Relaxed surfaces of C2Sc3NH2Zr (R3m)

Miller indices refer to the conventional cell with roughly a = 3.3 Å, c = 32.4 Å. A slab's termination, or an adsorbate's site, needn't be the most stable one. Unless it was free, the lattice is the bulk crystal's, which may come from another functional.

A (10-17) slab (20 C, 20 H, 10 N, 30 Sc and 10 Zr atoms), relaxed in r2SCAN with the first 34 atoms held:
90
Lattice="6.6196 0 0 -1.6549 12.7172 0 0 0 27.1898" pbc="T T F"
H 0 6.028 11.374
H 3.31 6.028 11.374
H 0 8.041 12.376
H 3.31 8.041 12.376
Sc 1.655 9.362 12.683
Sc 4.965 9.362 12.683
C 0 10.888 12.863
C 3.31 10.888 12.863
Zr 1.655 12.594 12.931
Zr 4.965 12.594 12.931
C 1.655 1.516 13.04
C 4.965 1.516 13.04
Sc 0 3.114 13.176
Sc 3.31 3.114 13.176
N 1.655 4.857 13.222
N 4.965 4.857 13.222
Sc 0 6.266 13.474
Sc 3.31 6.266 13.474
H 1.655 7.535 13.812
H 4.965 7.535 13.812
H 1.655 9.549 14.814
H 4.965 9.549 14.814
Sc 0 10.87 15.121
Sc 3.31 10.87 15.121
C 1.655 12.395 15.301
C 4.965 12.395 15.301
Zr 1.655 1.384 15.369
Zr 4.965 1.384 15.369
C 0 3.024 15.478
C 3.31 3.024 15.478
Sc 1.655 4.622 15.614
Sc 4.965 4.622 15.614
N 0 6.365 15.659
N 3.31 6.365 15.659
H 0 5.023 7.258
Sc 1.584 6.458 7.82
Sc 5.034 6.459 7.819
C 3.309 7.772 7.969
C -0.001 7.878 8.005
Zr 1.651 9.619 8.144
Zr 4.97 9.627 8.144
C 0.003 11.159 8.224
C 3.306 11.16 8.22
Sc 0 0.128 8.389
Sc 3.311 0.093 8.382
N 1.629 1.816 8.484
N 4.99 1.815 8.485
Sc 0 3.185 8.576
Sc 3.309 3.091 8.693
H 1.875 4.578 8.673
H 4.743 4.579 8.672
H 1.604 6.497 9.866
H 5.015 6.497 9.866
Sc 3.31 7.843 10.229
Sc -0.001 7.863 10.261
C 1.66 9.362 10.39
C 4.96 9.365 10.388
Zr 0 11.099 10.524
Zr 3.31 11.091 10.521
C 3.31 0.002 10.613
C -1.654 12.715 10.623
N 0 3.404 10.725
Sc 1.645 1.6 10.763
Sc 4.974 1.598 10.76
N 3.31 3.35 10.792
Sc 1.656 4.765 11.03
Sc 4.963 4.765 11.031
Sc 1.654 7.78 15.849
Sc 4.965 7.781 15.847
H 0 9.038 16.26
H 3.31 9.037 16.255
H 0 11.019 17.256
H 3.309 11.028 17.26
Sc 1.617 12.403 17.563
Sc 5.002 12.402 17.562
C 1.654 1.248 17.7
Zr 0.03 2.94 17.717
Zr 3.281 2.94 17.715
C 4.965 1.209 17.754
C 1.655 4.567 17.852
C 4.965 4.568 17.862
Sc -0.003 6.097 17.907
Sc 3.313 6.099 17.907
N 1.655 7.885 18.004
N 4.964 7.886 18.003
Sc 0 9.227 18.219
Sc 3.309 9.236 18.214
H 4.966 1.366 18.872
H 1.648 10.505 18.927
H 4.971 10.505 18.926

A (0001) slab (2 C, 2 H, 1 N, 3 Sc and 1 Zr atoms), relaxed in r2SCAN with the first 3 atoms held:
9
Lattice="3.3098 0 0 -1.6549 2.8664 0 0 0 24.6305" pbc="T T F"
Zr 0 0 11.08
C 0 1.911 12.417
Sc 1.655 0.955 13.705
H 0 0 7.435
Sc 0 1.911 8.446
C 1.655 0.955 9.687
N 0 0 15.201
Sc 0 1.911 16.231
H 1.655 0.955 17.28

A (10-17) slab (10 C, 10 H, 5 N, 15 Sc and 5 Zr atoms), relaxed in r2SCAN with the first 13 atoms held:
45
Lattice="3.3098 0 0 -1.6549 12.7172 0 0 0 26.1882" pbc="T T F"
Sc 1.655 4.758 11.036
H 0 6.028 11.374
H 0 8.041 12.376
Sc 1.655 9.362 12.683
C 0 10.888 12.863
Zr 1.655 12.594 12.931
C 1.655 1.516 13.04
Sc 0 3.114 13.176
N 1.655 4.857 13.222
Sc 0 6.266 13.474
H 1.655 7.535 13.812
H 1.655 9.549 14.814
Sc 0 10.87 15.121
H 0 4.947 7.274
Sc 1.655 6.361 7.845
C 0 7.815 8.019
Zr 1.655 9.578 8.133
C 0 11.151 8.231
Sc 0 0.13 8.379
N 1.655 1.832 8.501
Sc 0 3.21 8.605
H 1.655 4.559 8.933
H 1.655 6.531 9.909
Sc 0 7.841 10.25
C 1.655 9.371 10.4
Zr 0 11.091 10.506
C -1.655 12.716 10.626
Sc 1.655 1.618 10.747
N 0 3.364 10.793
C 1.655 12.385 15.334
Zr 1.655 1.362 15.381
C 0 3.028 15.495
Sc 1.655 4.6 15.578
N 0 6.372 15.648
Sc 1.655 7.771 15.853
H 0 9.041 16.26
H 0 11.031 17.278
Sc 1.655 12.439 17.613
C 1.655 1.262 17.694
Zr 0 2.912 17.745
C 1.655 4.579 17.839
Sc 0 6.087 17.903
N 1.655 7.894 17.997
Sc 0 9.235 18.225
H 1.655 10.492 18.945

A (1 0 -1 10) slab (10 C, 10 H, 5 N, 15 Sc and 5 Zr atoms), relaxed in r2SCAN with the first 15 atoms held:
45
Lattice="3.3098 0 0 0 14.4321 0 0 0 24.4491" pbc="T T F"
H 1.655 2.532 10.425
C 1.655 5.419 10.424
Sc 0 3.885 10.504
Sc 1.655 0.967 11.807
N 0 13.968 11.797
H 0 2.275 11.926
Sc 1.655 12.242 12.046
C 0 10.645 12.182
Zr 1.655 9.01 12.352
H 0 4.429 12.573
C 0 7.317 12.572
Sc 1.655 5.783 12.653
N 1.655 1.434 13.945
Sc 0 2.865 13.956
H 1.655 4.173 14.075
H 0 12.826 7.408
Sc 1.655 11.495 7.607
N 0 10.125 7.681
Sc 1.655 8.469 7.841
C 0 6.795 7.978
Zr 1.655 5.244 8.14
H 0 0.7 8.172
C 0 3.512 8.322
Sc 1.655 2.054 8.407
N 1.655 12.105 9.628
Sc 0 13.533 9.586
H 1.655 0.415 9.758
Sc 0 10.337 9.931
C 1.655 8.746 10.073
Zr 0 7.117 10.238
Sc 0 14.136 14.157
C 1.655 12.557 14.327
Zr 0 10.921 14.499
H 1.655 6.283 14.758
C 1.655 9.212 14.764
Sc 0 7.696 14.896
N 0 3.315 16.015
Sc 1.655 4.686 16.002
Sc 1.655 1.545 16.221
C 0 0.064 16.388
H 0 5.95 16.444
Zr 1.655 12.84 16.575
C 0 11.256 16.778
Sc 1.655 9.704 16.936
H 0 8.401 17.088
